Relaxed crystal structures

Ga3O4 (R-3m), relaxed in r2SCAN:
{"group": "R-3m", "cell": {"a": 3.161, "c": 28.942}, "sites": [["Ga", "3a", 0, 0, 0], ["Ga", "6c", 0, 0, 0.2316], ["O", "6c", 0, 0, 0.1185], ["O", "6c", 0, 0, 0.2992]]}

Ga3O4 (C2/m), relaxed in r2SCAN:
{"group": "C2/m", "cell": {"a": 14.933, "b": 3.046, "c": 8.771, "beta": 126.79}, "sites": [["Ga", "4i", 0.1662, 0.5, 1.0161], ["Ga", "4i", 0.0847, 0, 0.2482], ["Ga", "4i", 0.3988, 0, 0.4188], ["O", "4i", 0.0682, 0, 0.8799], ["O", "4i", 0.2815, 0, 0.152], ["O", "4i", 0.1279, 0.5, 0.1938], ["O", "4i", 0.1411, 0, 0.5027]]}

Ga3O4 (C2/m), relaxed in r2SCAN:
{"group": "C2/m", "cell": {"a": 14.788, "b": 3.044, "c": 37.062, "beta": 106.49}, "sites": [["Ga", "4i", 0.507, 0.5, 0.7372], ["Ga", "4i", 0.8323, 0.5, 0.868], ["Ga", "4i", 0.1579, 0.5, 0.9996], ["Ga", "4i", 0.4839, 0.5, 0.1314], ["Ga", "4i", 0.8124, 0.5, 0.2646], ["Ga", "4i", 0.3823, 0, 0.7872], ["Ga", "4i", 0.7093, 0, 0.919], ["Ga", "4i", 0.0353, 0, 0.0507], ["Ga", "4i", 0.3607, 0, 0.1822], ["Ga", "4i", 0.6879, 0, 0.3134], ["Ga", "4i", 0.1285, 0, 0.3759], ["Ga", "4i", 0.1082, 0.5, 0.4453], ["Ga", "4i", 0.0868, 0, 0.514], ["Ga", "4i", 0.0643, 0.5, 0.5827], ["Ga", "4i", 0.0431, 0, 0.6539], ["O", "4i", 0.44, 0, 0.71], ["O", "4i", 0.7673, 0, 0.8393], ["O", "4i", 0.0927, 0, 0.9712], ["O", "4i", 0.4186, 0, 0.1029], ["O", "4i", 0.7449, 0, 0.2365], ["O", "4i", 0.5935, 0, 0.7654], ["O", "4i", 0.9183, 0, 0.897], ["O", "4i", 0.2442, 0, 0.0286], ["O", "4i", 0.5703, 0, 0.1602], ["O", "4i", 0.8981, 0, 0.2931], ["O", "4i", 0.4303, 0.5, 0.772], ["O", "4i", 0.7563, 0.5, 0.9029], ["O", "4i", 0.0822, 0.5, 0.0347], ["O", "4i", 0.4076, 0.5, 0.1663], ["O", "4i", 0.7397, 0.5, 0.3009], ["O", "4i", 0.1919, 0.5, 0.364], ["O", "4i", 0.1642, 0, 0.4295], ["O", "4i", 0.1448, 0.5, 0.4989], ["O", "4i", 0.1222, 0, 0.5676], ["O", "4i", 0.0971, 0.5, 0.6361]]}

Ga3O4 (C2/c), relaxed in r2SCAN:
{"group": "C2/c", "cell": {"a": 15.014, "b": 8.644, "c": 5.124, "beta": 110.43}, "sites": [["Ga", "4e", 0, 0.4134, 0.25], ["Ga", "4e", 0, 0.7648, 0.25], ["Ga", "8f", 0.1246, 0.9021, 0.8679], ["Ga", "8f", 0.2081, 0.6263, 0.3783], ["O", "8f", 0.0849, 0.913, 0.1703], ["O", "8f", 0.0754, 0.2612, 0.1439], ["O", "8f", 0.0751, 0.5883, 0.1695], ["O", "8f", 0.2474, 0.5678, 0.0714]]}

Ga3O4 (C2/m), relaxed in r2SCAN:
{"group": "C2/m", "cell": {"a": 96.235, "b": 3.032, "c": 5.818, "beta": 95.46}, "sites": [["Ga", "2a", 0, 0, 0], ["Ga", "4i", 0.0203, 0, 0.7595], ["Ga", "4i", 0.0133, 0.5, 0.3439], ["Ga", "4i", 0.0441, 0, 0.3077], ["Ga", "4i", 0.106, 0.5, 0.153], ["Ga", "4i", 0.1681, 0, 0.9985], ["Ga", "4i", 0.2302, 0.5, 0.8441], ["Ga", "4i", 0.2924, 0, 0.6898], ["Ga", "4i", 0.3545, 0.5, 0.5355], ["Ga", "4i", 0.4167, 0, 0.381], ["Ga", "4i", 0.075, 0, 0.1196], ["Ga", "4i", 0.1371, 0.5, 0.9657], ["Ga", "4i", 0.1992, 0, 0.8114], ["Ga", "4i", 0.2614, 0.5, 0.6571], ["Ga", "4i", 0.3235, 0, 0.5028], ["Ga", "4i", 0.3856, 0.5, 0.3483], ["Ga", "4i", 0.4478, 0, 0.1938], ["O", "4i", 0.0531, 0, 0.5994], ["O", "4i", 0.1151, 0.5, 0.4446], ["O", "4i", 0.1772, 0, 0.29], ["O", "4i", 0.2394, 0.5, 0.1357], ["O", "4i", 0.3015, 0, 0.9814], ["O", "4i", 0.3636, 0.5, 0.827], ["O", "4i", 0.4258, 0, 0.6729], ["O", "4i", 0.0541, 0, 0.0505], ["O", "4i", 0.1162, 0.5, 0.8958], ["O", "4i", 0.1783, 0, 0.7415], ["O", "4i", 0.2405, 0.5, 0.5871], ["O", "4i", 0.3026, 0, 0.4328], ["O", "4i", 0.3647, 0.5, 0.2784], ["O", "4i", 0.4269, 0, 0.1236], ["O", "4i", 0.0331, 0.5, 0.2885], ["O", "4i", 0.0952, 0, 0.1286], ["O", "4i", 0.1573, 0.5, 0.9742], ["O", "4i", 0.2194, 0, 0.8198], ["O", "4i", 0.2815, 0.5, 0.6655], ["O", "4i", 0.3437, 0, 0.5112], ["O", "4i", 0.4058, 0.5, 0.3568], ["O", "4i", 0.4679, 0, 0.2013]]}

Ga3O4 (P21/c), relaxed in r2SCAN:
{"group": "P2_1/c", "cell": {"a": 14.225, "b": 5.56, "c": 5.156, "beta": 82.55}, "sites": [["Ga", "4e", 0.068, 0.0871, 0.8063], ["Ga", "4e", 0.2924, 0.923, 0.5484], ["Ga", "4e", 0.4192, 0.0719, 1.0035], ["O", "4e", 0.0373, 0.1229, 0.1672], ["O", "4e", 0.1717, -0.011, 0.6135], ["O", "4e", 0.3289, 0.868, 0.1919], ["O", "4e", 0.3798, 0.1342, 0.6725]]}

Ga3O4 (P-1), relaxed in r2SCAN:
{"group": "P-1", "cell": {"a": 8.734, "b": 5.124, "c": 7.78, "alpha": 92.49, "beta": 111.13, "gamma": 90.39}, "sites": [["Ga", "2i", 0.39, 0.954, 0.0577], ["Ga", "2i", 0.8889, 0.5559, 0.054], ["Ga", "2i", 0.4324, 0.4868, 0.2824], ["Ga", "2i", 0.9311, -0.0068, 0.2852], ["Ga", "2i", 0.1747, 0.4947, 0.5115], ["Ga", "2i", 0.3288, -0.0047, 0.5035], ["O", "2i", 0.3245, 0.5927, 0.0412], ["O", "2i", 0.8249, 0.9127, 0.0346], ["O", "2i", 0.4414, 0.1245, 0.3144], ["O", "2i", 0.2965, 0.6593, 0.3796], ["O", "2i", 0.6235, 0.6815, 0.3479], ["O", "2i", 0.9525, 0.6276, 0.3285], ["O", "2i", 0.7812, 0.1742, 0.3505], ["O", "2i", 0.127, 0.1675, 0.3632]]}

Ga3O4 (R3m), relaxed in r2SCAN:
{"group": "R3m", "cell": {"a": 5.829, "c": 33.372}, "sites": [["Ga", "3a", 0, 0, 0], ["Ga", "3a", 0, 0, 0.0748], ["Ga", "3a", 0, 0, 0.1844], ["Ga", "3a", 0, 0, 0.356], ["Ga", "3a", 0, 0, 0.5351], ["Ga", "3a", 0, 0, 0.886], ["Ga", "9b", 0.1672, 0.8328, 0.2766], ["Ga", "9b", 0.1691, 0.8309, 0.46], ["O", "3a", 0, 0, 0.2425], ["O", "3a", 0, 0, 0.4377], ["O", "3a", 0, 0, 0.6358], ["O", "3a", 0, 0, 0.8299], ["O", "9b", 0.1578, 0.8422, 0.5719], ["O", "9b", 0.1665, 0.8335, 0.7669], ["O", "9b", 0.1719, 0.8281, 0.9738], ["O", "9b", 0.1762, 0.8238, 0.1682]]}

Ga9O8 (C2/m), relaxed in r2SCAN:
{"group": "C2/m", "cell": {"a": 24.737, "b": 2.997, "c": 5.863, "beta": 97.34}, "sites": [["Ga", "2a", 0, 0, 0], ["Ga", "4i", 0.0797, 0, 0.7743], ["Ga", "4i", 0.1748, 0, 0.3353], ["Ga", "4i", 0.2953, 0, 0.1613], ["Ga", "4i", 0.446, 0, 0.648], ["O", "4i", 0.2094, 0, 0.6312], ["O", "4i", 0.2129, 0, 0.082], ["O", "4i", 0.369, 0, 0.691], ["O", "4i", 0.3736, 0, 0.1813]]}

Ga3O4 (Pnnm), relaxed in r2SCAN:
{"group": "Pnnm", "cell": {"a": 9.152, "b": 10.877, "c": 3.208}, "sites": [["Ga", "4g", 0.0181, 0.1086, 0], ["Ga", "4g", 0.168, 0.632, 0], ["Ga", "4g", 0.3529, 0.8664, 0], ["O", "4g", 0.0467, 0.3701, 0], ["O", "4g", 0.1627, 0.8055, 0], ["O", "4g", 0.3116, 0.0448, 0], ["O", "4g", 0.3903, 0.6705, 0]]}
